Relaxed structures: F-43m YNiSb(110) on R-3c LaAlO3(10-14)

3 cells of YNiSb(110) on 2 of LaAlO3(10-14), with [1-1-2] along [20-2-1]; the film is strained by −2.1% and −2.2% in the plane and +1.6% along its normal. The learned potential PET-MAD placed the film on the substrate, for up to three pairs of terminations. DFT then relaxed up to 6 Å on each side of the interface, with the rest of the substrate held and the rest of the film rigid, and the same atoms of each slab alone.

The interface (28 Al, 28 La, 30 Ni, 84 O, 30 Sb and 30 Y atoms), relaxed in r2SCAN+rVV10:
230
Lattice="0 7.5583 0 -10.6992 0 0 0 0 53.76" pbc="T T F"
O -9.023 3.75 6.622
O -3.673 3.75 6.622
O -7.03 7.53 6.624
O -1.681 7.53 6.624
O -10.662 1.844 7.595
La -8.033 1.843 7.571
O -5.313 1.844 7.595
La -2.683 1.843 7.571
La -8.016 5.625 7.571
O -5.384 5.625 7.593
La -2.667 5.625 7.571
O -0.035 5.625 7.593
Al -10.488 3.741 7.712
Al -5.138 3.741 7.712
Al -5.562 7.52 7.713
Al -0.212 7.52 7.713
O -6.793 3.704 8.722
O -1.443 3.704 8.722
O -9.258 7.483 8.727
O -3.909 7.483 8.727
O -6.54 0.001 9.223
O -1.19 0.001 9.223
O -9.511 3.781 9.221
O -4.161 3.781 9.221
La -10.692 1.851 10.326
O -8.101 1.855 10.299
La -5.343 1.851 10.326
O -2.752 1.855 10.299
Al -8.023 3.744 10.305
Al -2.673 3.744 10.305
O -7.946 5.633 10.3
La -5.358 5.63 10.326
O -2.597 5.633 10.3
La -0.008 5.63 10.326
Al -8.027 7.523 10.306
Al -2.677 7.523 10.306
O -6.571 3.674 11.518
O -1.222 3.674 11.518
O -9.477 7.453 11.52
O -4.128 7.453 11.52
O -6.819 0.045 11.787
O -1.47 0.045 11.787
O -9.23 3.824 11.787
O -3.88 3.824 11.787
O -10.549 1.861 12.981
La -8.024 1.861 12.981
O -5.199 1.861 12.981
La -2.675 1.861 12.981
Al -5.35 3.75 12.981
Al 0 3.75 12.981
La -8.024 5.64 12.981
O -5.5 5.64 12.981
La -2.675 5.64 12.981
O -0.15 5.64 12.981
Al -5.35 7.53 12.981
Al 0 7.53 12.981
O -6.762 3.647 14.24
O -1.413 3.647 14.24
O -9.287 7.427 14.24
O -3.937 7.427 14.24
O -6.612 0.081 14.39
O -1.262 0.081 14.39
O -9.437 3.861 14.39
O -4.087 3.861 14.39
O -8.175 1.868 15.65
La -5.35 1.868 15.65
O -2.825 1.868 15.65
La 0 1.868 15.65
Al -8.024 3.758 15.65
Al -2.675 3.758 15.65
O -7.874 5.647 15.65
La -5.35 5.647 15.65
O -2.524 5.647 15.65
La 0 5.647 15.65
Al -8.024 7.537 15.65
Al -2.675 7.537 15.65
O -6.612 3.655 16.91
O -1.262 3.655 16.91
O -9.437 7.434 16.91
O -4.087 7.434 16.91
O -6.762 0.089 17.06
O -1.413 0.089 17.06
O -9.287 3.868 17.06
O -3.937 3.868 17.06
O -10.549 1.875 18.32
La -8.024 1.875 18.32
O -5.199 1.875 18.32
La -2.675 1.875 18.32
Al -5.35 3.765 18.32
Al 0 3.765 18.32
La -8.024 5.654 18.32
O -5.5 5.654 18.32
La -2.675 5.654 18.32
O -0.15 5.654 18.32
Al -5.35 7.544 18.32
Al 0 7.544 18.32
O -6.827 3.717 19.505
O -3.866 7.457 19.487
O -1.429 3.689 19.573
O -9.268 7.454 19.579
O -6.584 0.031 19.788
O -1.213 0.07 19.793
O -9.488 3.85 19.808
O -4.113 3.853 19.772
O -8.107 1.88 20.939
La -5.365 1.892 20.949
La -5.361 5.669 20.939
La -10.677 1.884 21.02
O -2.752 1.885 20.97
Al -8.035 3.742 20.987
Al -2.649 3.767 21.014
O -2.537 5.66 21.009
La -0.005 5.679 21.032
Al -2.674 7.557 20.966
Al -8.048 0.013 21.05
O -8.025 5.656 21.069
O -4.182 7.52 22.006
O -6.563 3.754 22.056
O -9.497 0.039 22.256
O -1.2 3.646 22.264
O -3.863 3.851 22.512
O -6.856 0.063 22.563
O -1.432 0.064 22.587
O -9.266 3.65 22.66
Al -5.241 0.011 23.486
O -5.303 1.927 23.461
Al -5.451 3.807 23.469
O -5.386 5.691 23.493
La -2.727 1.876 23.642
O -0.037 5.639 23.646
La -8.004 5.571 23.657
La -2.671 5.729 23.694
Al -0.16 3.763 23.802
Al -10.506 7.496 23.778
La -7.959 1.9 23.934
O 0 1.796 24.129
O -3.815 7.536 24.533
O -6.79 3.845 24.632
O -8.94 7.431 24.93
O -1.708 3.655 24.972
Ni -3.369 0.957 26.202
Y -0.46 1.909 26.53
Ni -6.365 4.259 26.512
Sb -5.66 1.71 26.668
Sb -9.162 4.271 26.682
Sb -1.827 6.641 26.737
Ni -10.031 6.944 26.675
Y -3.361 3.912 26.763
Y -7.381 6.833 26.773
Sb -5.39 5.552 28.812
Ni -6.368 0.491 28.931
Sb -9.092 0.598 28.904
Y -3.603 0.629 28.875
Ni -9.932 3.043 28.93
Y -7.237 3.086 28.914
Ni -2.794 5.572 28.987
Y -0.062 5.626 28.995
Sb -1.809 3.121 29.159
Sb -5.449 1.783 31.196
Sb -9.008 4.309 31.214
Ni -6.358 4.3 31.181
Y -3.694 4.347 31.237
Ni -9.903 6.836 31.232
Y -7.219 6.836 31.179
Sb -1.905 6.851 31.22
Ni -2.785 1.796 31.259
Y -0.071 1.797 31.258
Sb -9.015 0.539 33.479
Ni -6.345 0.538 33.481
Y -3.659 0.555 33.48
Ni -9.912 3.057 33.481
Y -7.225 3.074 33.48
Sb -1.882 3.059 33.479
Sb -5.448 5.578 33.479
Ni -2.779 5.576 33.481
Y -0.092 5.594 33.48
Sb -5.448 1.799 35.747
Ni -2.779 1.797 35.748
Y -0.092 1.815 35.747
Sb -9.015 4.319 35.747
Ni -6.345 4.317 35.748
Y -3.659 4.334 35.747
Ni -9.912 6.836 35.748
Sb -1.882 6.838 35.747
Y -7.225 6.853 35.747
Sb -9.015 0.539 38.014
Ni -6.345 0.538 38.015
Y -3.659 0.555 38.014
Ni -9.912 3.057 38.015
Y -7.225 3.074 38.014
Sb -1.882 3.059 38.014
Sb -5.448 5.578 38.014
Ni -2.779 5.576 38.015
Y -0.092 5.594 38.014
Sb -5.448 1.799 40.281
Ni -2.779 1.797 40.282
Y -0.092 1.815 40.282
Sb -9.015 4.319 40.281
Ni -6.345 4.317 40.282
Y -3.659 4.334 40.282
Ni -9.912 6.836 40.282
Sb -1.882 6.838 40.281
Y -7.225 6.853 40.282
Sb -9.015 0.539 42.548
Ni -6.345 0.538 42.549
Y -3.659 0.555 42.549
Ni -9.912 3.057 42.549
Y -7.225 3.074 42.549
Sb -1.882 3.059 42.548
Sb -5.448 5.578 42.548
Ni -2.779 5.576 42.549
Y -0.092 5.594 42.549
Sb -5.443 1.811 44.825
Ni -2.792 1.777 44.811
Y -0.094 1.81 44.802
Sb -9.009 4.33 44.825
Ni -6.358 4.296 44.811
Y -3.66 4.33 44.802
Ni -9.924 6.816 44.811
Y -7.227 6.849 44.802
Sb -1.876 6.849 44.825
Ni -6.38 0.485 46.896
Ni -9.946 3.004 46.896
Ni -2.813 5.524 46.896
Y -3.634 0.59 47.099
Y -7.201 3.11 47.099
Y -0.068 5.629 47.099
Sb -8.984 0.583 47.153
Sb -1.851 3.102 47.153
Sb -5.417 5.622 47.153

The strained slab of F-43m YNiSb(110) alone (30 Ni, 30 Sb and 30 Y atoms), relaxed in r2SCAN+rVV10:
90
Lattice="0 7.5583 0 -10.6992 0 0 0 0 33.6" pbc="T T F"
Sb -5.442 1.771 6.513
Sb -9.008 4.29 6.513
Sb -1.875 6.81 6.513
Y -0.088 1.775 6.601
Y -3.654 4.295 6.601
Y -7.221 6.814 6.601
Ni -2.803 1.719 6.812
Ni -6.369 4.238 6.812
Ni -9.936 6.758 6.812
Sb -9.011 0.507 8.847
Sb -1.878 3.026 8.847
Sb -5.444 5.546 8.847
Ni -6.388 0.44 8.868
Y -3.664 0.507 8.865
Ni -9.954 2.959 8.868
Y -7.23 3.026 8.865
Ni -2.821 5.479 8.868
Y -0.098 5.545 8.865
Sb -5.46 1.747 11.133
Ni -2.786 1.749 11.14
Y -0.103 1.759 11.125
Sb -9.027 4.266 11.133
Ni -6.352 4.268 11.14
Y -3.669 4.278 11.125
Ni -9.918 6.788 11.14
Y -7.236 6.798 11.125
Sb -1.894 6.786 11.133
Sb -9.023 0.491 13.391
Ni -6.353 0.489 13.392
Y -3.667 0.506 13.391
Ni -9.92 3.009 13.392
Y -7.233 3.026 13.391
Sb -1.89 3.01 13.391
Sb -5.456 5.53 13.391
Ni -2.787 5.528 13.392
Y -0.1 5.545 13.391
Ni -2.787 1.749 15.659
Sb -5.456 1.751 15.658
Y -0.1 1.766 15.659
Sb -9.023 4.27 15.658
Ni -6.353 4.268 15.659
Y -3.667 4.285 15.659
Ni -9.92 6.788 15.659
Y -7.233 6.805 15.659
Sb -1.89 6.79 15.658
Sb -9.023 0.491 17.925
Ni -6.353 0.489 17.926
Y -3.667 0.506 17.926
Ni -9.92 3.009 17.926
Y -7.233 3.026 17.926
Sb -1.89 3.01 17.925
Sb -5.456 5.53 17.925
Ni -2.787 5.528 17.926
Y -0.1 5.545 17.926
Ni -2.787 1.749 20.194
Sb -5.456 1.751 20.192
Y -0.1 1.766 20.193
Sb -9.023 4.27 20.192
Ni -6.353 4.268 20.194
Y -3.667 4.285 20.193
Ni -9.92 6.788 20.194
Y -7.233 6.805 20.193
Sb -1.89 6.79 20.192
Sb -9.023 0.491 22.459
Ni -6.353 0.489 22.461
Y -3.667 0.506 22.46
Ni -9.92 3.009 22.461
Y -7.233 3.026 22.46
Sb -1.89 3.01 22.459
Sb -5.456 5.53 22.459
Ni -2.787 5.528 22.461
Y -0.1 5.545 22.46
Ni -2.799 1.728 24.722
Sb -5.451 1.762 24.736
Y -0.102 1.762 24.713
Ni -6.366 4.248 24.722
Sb -9.017 4.282 24.736
Y -3.668 4.281 24.713
Ni -9.932 6.767 24.722
Y -7.235 6.801 24.713
Sb -1.885 6.801 24.736
Ni -6.388 0.437 26.807
Ni -9.954 2.956 26.807
Ni -2.821 5.476 26.807
Y -3.642 0.542 27.01
Y -7.209 3.061 27.01
Y -0.076 5.581 27.01
Sb -8.992 0.535 27.064
Sb -1.859 3.054 27.064
Sb -5.425 5.573 27.064

The interface (28 Al, 28 La, 30 Ni, 84 O, 30 Sb and 30 Y atoms), relaxed in r2SCAN+rVV10:
230
Lattice="0 7.5583 0 -10.6992 0 0 0 0 53.76" pbc="T T F"
O -6.368 3.742 6.551
O -1.018 3.742 6.551
O -6.383 7.544 6.595
O -1.034 7.544 6.595
O -8.215 1.871 7.459
O -2.865 1.871 7.459
O -8.096 5.635 7.518
La -5.431 5.641 7.516
O -2.747 5.635 7.518
La -0.081 5.641 7.516
La -5.407 1.87 7.552
La -0.058 1.87 7.552
Al -7.858 3.738 7.641
Al -2.508 3.738 7.641
Al -7.878 7.549 7.663
Al -2.529 7.549 7.663
O -9.45 7.492 8.74
O -4.1 7.492 8.74
O -9.392 3.794 8.817
O -4.043 3.794 8.817
O -6.826 0.053 9.134
O -1.476 0.053 9.134
O -6.765 3.668 9.067
O -1.415 3.668 9.067
O -5.439 5.645 10.238
O -0.089 5.645 10.238
O -10.573 1.863 10.277
La -8.053 1.879 10.302
O -5.223 1.863 10.277
La -2.703 1.879 10.302
Al -5.355 3.751 10.257
Al -0.006 3.751 10.257
La -8.053 5.626 10.255
La -2.703 5.626 10.255
Al -10.692 7.535 10.256
Al -5.343 7.535 10.256
O -9.265 7.44 11.498
O -3.915 7.44 11.498
O -6.688 3.67 11.612
O -1.338 3.67 11.612
O -9.368 3.849 11.601
O -4.018 3.849 11.601
O -6.576 0.06 11.719
O -1.226 0.06 11.719
O -8.175 1.868 12.932
La -5.35 1.868 12.932
O -2.825 1.868 12.932
La 0 1.868 12.932
Al -8.024 3.758 12.932
Al -2.675 3.758 12.932
O -7.874 5.647 12.932
La -5.35 5.647 12.932
O -2.524 5.647 12.932
La 0 5.647 12.932
Al -8.024 7.537 12.932
Al -2.675 7.537 12.932
O -6.612 3.655 14.192
O -1.262 3.655 14.192
O -9.437 7.434 14.192
O -4.087 7.434 14.192
O -6.762 0.089 14.342
O -1.413 0.089 14.342
O -9.287 3.868 14.342
O -3.937 3.868 14.342
O -10.549 1.875 15.602
La -8.024 1.875 15.602
O -5.199 1.875 15.602
La -2.675 1.875 15.602
Al -5.35 3.765 15.602
Al 0 3.765 15.602
La -8.024 5.654 15.602
O -5.5 5.654 15.602
La -2.675 5.654 15.602
O -0.15 5.654 15.602
Al -5.35 7.544 15.602
Al 0 7.544 15.602
O -6.762 3.662 16.862
O -1.413 3.662 16.862
O -9.287 7.441 16.862
O -3.937 7.441 16.862
O -6.612 0.096 17.012
O -1.262 0.096 17.012
O -9.437 3.875 17.012
O -4.087 3.875 17.012
O -8.175 1.882 18.272
La -5.35 1.882 18.272
O -2.825 1.882 18.272
La 0 1.882 18.272
Al -8.024 3.772 18.272
Al -2.675 3.772 18.272
O -7.874 5.662 18.272
La -5.35 5.662 18.272
O -2.524 5.662 18.272
La 0 5.662 18.272
Al -8.024 7.551 18.272
Al -2.675 7.551 18.272
O -6.588 3.669 19.511
O -1.26 3.658 19.53
O -6.686 0.105 19.597
O -1.355 0.112 19.609
O -9.383 7.493 19.59
O -4.011 7.452 19.623
O -9.282 3.838 19.701
O -3.912 3.874 19.724
La -8.068 1.863 20.904
La -2.646 1.904 20.916
O -5.473 5.662 20.911
O -0.092 5.664 20.867
Al -0.029 7.542 20.928
O -10.648 1.887 21.015
O -5.136 1.89 20.955
Al -5.343 3.795 20.97
Al -0.005 3.788 20.953
La -7.993 5.671 20.952
La -2.735 5.682 20.96
Al -5.367 7.54 20.963
O -6.772 0.145 22.139
O -6.784 3.615 22.12
O -1.451 3.858 22.185
O -1.44 7.514 22.193
O -9.417 7.454 22.322
O -9.461 3.846 22.419
O -4.088 7.446 22.447
O -4.113 3.92 22.529
Al -7.932 0.024 23.534
La -5.261 1.905 23.521
Al -7.949 3.696 23.503
O -7.928 5.646 23.511
La -10.657 5.699 23.538
Al -2.627 0.01 23.596
O -8.357 1.851 23.563
O -2.697 1.936 23.566
La -0.059 1.835 23.699
Al -2.53 3.829 23.662
O -2.846 5.659 24.003
La -5.465 5.649 24.079
O -6.508 0.187 24.671
O -1.177 7.394 24.699
O -6.694 3.479 24.757
O -0.953 3.909 24.807
Ni -10.437 7.264 26
Y -2.486 6.308 26.381
Ni -7.441 3.958 26.549
Y -6.586 1.35 26.552
Ni -3.766 1.307 26.695
Y -10.351 4.015 26.743
Sb -4.572 3.883 26.796
Sb -8.365 6.354 26.796
Sb -1.214 1.482 27.036
Sb -4.71 0.075 28.828
Ni -7.374 0.159 28.942
Sb -8.331 2.655 28.888
Y -6.517 5.136 28.914
Y -10.108 0.072 28.978
Ni -3.801 5.214 28.968
Y -2.996 2.634 29.087
Ni -0.247 2.688 29.106
Sb -1.221 5.141 29.122
Y -6.502 1.401 31.191
Ni -7.369 3.946 31.224
Sb -8.269 6.458 31.237
Ni -3.839 1.428 31.306
Sb -1.134 1.414 31.285
Y -10.041 3.927 31.283
Sb -4.737 3.956 31.264
Y -2.97 6.472 31.251
Ni -0.26 6.456 31.293
Y -10.074 0.145 33.517
Ni -7.387 0.163 33.518
Sb -4.718 0.161 33.516
Sb -8.284 2.68 33.516
Y -2.941 2.665 33.517
Ni -0.255 2.682 33.518
Y -6.508 5.184 33.517
Ni -3.821 5.201 33.518
Sb -1.151 5.199 33.516
Y -6.508 1.405 35.784
Ni -3.821 1.422 35.785
Sb -1.151 1.42 35.784
Y -10.074 3.925 35.784
Ni -7.387 3.942 35.785
Sb -4.718 3.94 35.784
Y -2.941 6.444 35.784
Sb -8.284 6.459 35.784
Ni -0.255 6.461 35.785
Y -10.074 0.145 38.051
Ni -7.387 0.163 38.052
Sb -4.718 0.161 38.051
Sb -8.284 2.68 38.051
Y -2.941 2.665 38.051
Ni -0.255 2.682 38.052
Y -6.508 5.184 38.051
Ni -3.821 5.201 38.052
Sb -1.151 5.199 38.051
Y -6.508 1.405 40.318
Ni -3.821 1.422 40.319
Sb -1.151 1.42 40.318
Y -10.074 3.925 40.318
Ni -7.387 3.942 40.319
Sb -4.718 3.94 40.318
Y -2.941 6.444 40.318
Sb -8.284 6.459 40.318
Ni -0.255 6.461 40.319
Y -10.074 0.145 42.586
Ni -7.387 0.163 42.586
Sb -4.718 0.161 42.585
Sb -8.284 2.68 42.585
Y -2.941 2.665 42.586
Ni -0.255 2.682 42.586
Y -6.508 5.184 42.586
Ni -3.821 5.201 42.586
Sb -1.151 5.199 42.585
Y -6.506 1.409 44.839
Ni -3.808 1.443 44.848
Y -10.072 3.929 44.839
Ni -7.375 3.962 44.848
Y -2.939 6.448 44.839
Ni -0.242 6.482 44.848
Sb -1.157 1.409 44.862
Sb -4.723 3.928 44.862
Sb -8.29 6.448 44.862
Ni -7.353 0.215 46.932
Ni -0.22 2.735 46.932
Ni -3.787 5.254 46.932
Y -10.098 0.11 47.136
Y -2.965 2.629 47.136
Y -6.532 5.149 47.136
Sb -4.749 0.117 47.19
Sb -8.315 2.637 47.19
Sb -1.182 5.156 47.19

The interface (28 Al, 28 La, 30 Ni, 84 O, 30 Sb and 30 Y atoms), relaxed in r2SCAN+rVV10:
230
Lattice="0 7.5583 0 -10.6992 0 0 0 0 53.76" pbc="T T F"
O -7.047 3.746 6.608
O -1.698 3.746 6.608
O -9.006 7.523 6.605
O -3.656 7.523 6.605
O -10.644 1.879 7.569
La -8.034 1.887 7.572
O -5.295 1.879 7.569
La -2.684 1.887 7.572
La -8.015 5.663 7.572
O -5.403 5.656 7.57
La -2.665 5.663 7.572
O -0.053 5.656 7.57
Al -5.57 3.759 7.693
Al -0.221 3.759 7.693
Al -10.479 7.539 7.692
Al -5.129 7.539 7.692
O -6.769 0.034 8.75
O -1.42 0.034 8.75
O -9.282 3.813 8.755
O -3.932 3.813 8.755
O -6.559 3.696 9.182
O -1.21 3.696 9.182
O -9.491 7.476 9.181
O -4.142 7.476 9.181
La -10.697 1.863 10.32
O -8.128 1.865 10.299
La -5.348 1.863 10.32
O -2.779 1.865 10.299
Al -8.01 3.753 10.305
Al -2.66 3.753 10.305
O -7.919 5.645 10.297
La -5.352 5.641 10.322
O -2.57 5.645 10.297
La -0.003 5.641 10.322
Al -8.039 7.532 10.304
Al -2.69 7.532 10.304
O -6.644 0.058 11.594
O -1.294 0.058 11.594
O -9.403 3.838 11.596
O -4.054 3.838 11.596
O -6.74 3.661 11.704
O -1.391 3.661 11.704
O -9.307 7.439 11.706
O -3.958 7.439 11.706
O -10.549 1.861 12.979
La -8.024 1.861 12.979
O -5.199 1.861 12.979
La -2.675 1.861 12.979
Al -5.35 3.75 12.979
Al 0 3.75 12.979
La -8.024 5.64 12.979
O -5.5 5.64 12.979
La -2.675 5.64 12.979
O -0.15 5.64 12.979
Al -5.35 7.53 12.979
Al 0 7.53 12.979
O -6.762 3.647 14.239
O -1.413 3.647 14.239
O -9.287 7.427 14.239
O -3.937 7.427 14.239
O -6.612 0.081 14.389
O -1.262 0.081 14.389
O -9.437 3.861 14.389
O -4.087 3.861 14.389
O -8.175 1.868 15.649
La -5.35 1.868 15.649
O -2.825 1.868 15.649
La 0 1.868 15.649
Al -8.024 3.758 15.649
Al -2.675 3.758 15.649
O -7.874 5.647 15.649
La -5.35 5.647 15.649
O -2.524 5.647 15.649
La 0 5.647 15.649
Al -8.024 7.537 15.649
Al -2.675 7.537 15.649
O -6.612 3.655 16.909
O -1.262 3.655 16.909
O -9.437 7.434 16.909
O -4.087 7.434 16.909
O -6.762 0.089 17.059
O -1.413 0.089 17.059
O -9.287 3.868 17.059
O -3.937 3.868 17.059
O -10.549 1.875 18.319
La -8.024 1.875 18.319
O -5.199 1.875 18.319
La -2.675 1.875 18.319
Al -5.35 3.765 18.319
Al 0 3.765 18.319
La -8.024 5.654 18.319
O -5.5 5.654 18.319
La -2.675 5.654 18.319
O -0.15 5.654 18.319
Al -5.35 7.544 18.319
Al 0 7.544 18.319
O -1.392 0.099 19.59
O -9.294 3.833 19.558
O -6.688 0.087 19.66
O -6.644 3.674 19.702
O -1.312 3.657 19.71
O -4.001 3.846 19.668
O -9.379 7.483 19.689
O -4.049 7.456 19.717
La -10.679 1.877 20.939
O -8.047 1.875 21.026
La -5.362 1.876 21.02
Al -8.042 3.782 20.959
La -5.342 5.648 21.029
O -2.566 5.65 20.968
O -7.918 5.651 20.953
La -0.01 5.657 20.95
Al -7.976 7.527 21.024
Al -2.663 7.519 20.985
O -2.844 1.867 21.061
Al -2.711 3.782 21.053
O -9.527 3.812 22.02
O -1.238 0.055 22.104
O -4.104 3.908 22.308
O -6.558 7.488 22.285
O -1.466 3.715 22.541
O -9.236 7.503 22.471
O -6.752 3.8 22.556
O -3.93 7.366 22.63
Al -0.099 0.01 23.473
O -10.608 1.867 23.52
Al -10.559 3.758 23.514
O -0.027 5.679 23.484
O -5.308 1.862 23.647
La -2.664 1.771 23.665
La -8.018 1.942 23.653
La -8.087 5.601 23.733
Al -5.143 3.723 23.783
Al -5.528 7.547 23.802
La -2.571 5.661 23.886
O -5.404 5.585 24.135
O -9.1 3.754 24.503
O -1.426 0.076 24.657
O -3.592 3.702 24.96
O -7.113 7.494 24.954
Ni -1.041 0.481 26.537
Y -5.596 5.692 26.515
Y -8.828 0.463 26.698
Sb -3.802 0.536 26.696
Sb -7.239 3.08 26.708
Ni -4.686 3.126 26.735
Sb -0.142 5.477 26.709
Y -2.025 3.108 26.764
Ni -8.241 5.455 27.022
Sb -0.151 1.726 28.855
Sb -3.787 4.332 28.93
Ni -4.649 6.802 28.948
Y -1.94 6.81 28.9
Ni -8.211 1.697 28.984
Y -5.504 1.806 28.966
Ni -1.089 4.238 28.978
Y -9.08 4.26 29.028
Sb -7.261 6.793 29.023
Y -9.096 0.509 31.224
Sb -3.731 0.494 31.205
Ni -1.074 0.483 31.192
Ni -4.626 3.02 31.233
Y -1.945 3.017 31.203
Sb -0.186 5.532 31.23
Y -5.498 5.551 31.239
Sb -7.297 3.009 31.251
Ni -8.191 5.537 31.254
Ni -8.195 1.756 33.486
Y -5.509 1.773 33.486
Sb -0.166 1.758 33.485
Y -9.075 4.292 33.486
Sb -3.732 4.277 33.485
Ni -1.063 4.275 33.486
Sb -7.299 6.797 33.485
Ni -4.629 6.795 33.486
Y -1.942 6.812 33.486
Y -9.075 0.513 35.753
Sb -3.732 0.498 35.752
Ni -1.063 0.496 35.753
Sb -7.299 3.018 35.752
Ni -4.629 3.016 35.753
Y -1.942 3.033 35.753
Ni -8.195 5.535 35.753
Sb -0.166 5.537 35.752
Y -5.509 5.552 35.753
Ni -8.195 1.756 38.02
Y -5.509 1.773 38.02
Sb -0.166 1.758 38.019
Y -9.075 4.292 38.02
Sb -3.732 4.277 38.019
Ni -1.063 4.275 38.02
Sb -7.299 6.797 38.019
Ni -4.629 6.795 38.02
Y -1.942 6.812 38.02
Y -9.075 0.513 40.287
Sb -3.732 0.498 40.286
Ni -1.063 0.496 40.288
Sb -7.299 3.018 40.286
Ni -4.629 3.016 40.288
Y -1.942 3.033 40.287
Ni -8.195 5.535 40.288
Sb -0.166 5.537 40.286
Y -5.509 5.552 40.287
Ni -8.195 1.756 42.555
Y -5.509 1.773 42.554
Sb -0.166 1.758 42.554
Y -9.075 4.292 42.554
Sb -3.732 4.277 42.554
Ni -1.063 4.275 42.555
Sb -7.299 6.797 42.554
Ni -4.629 6.795 42.555
Y -1.942 6.812 42.554
Y -9.077 0.509 44.807
Sb -3.727 0.509 44.83
Ni -1.075 0.475 44.816
Sb -7.293 3.029 44.83
Ni -4.642 2.995 44.816
Y -1.944 3.028 44.807
Ni -8.208 5.514 44.816
Y -5.511 5.548 44.807
Sb -0.16 5.548 44.83
Ni -8.23 1.703 46.901
Ni -1.097 4.223 46.901
Ni -4.663 6.742 46.901
Y -5.484 1.809 47.104
Y -9.051 4.328 47.104
Y -1.918 6.848 47.104
Sb -0.135 1.801 47.158
Sb -3.701 4.321 47.158
Sb -7.267 6.84 47.158
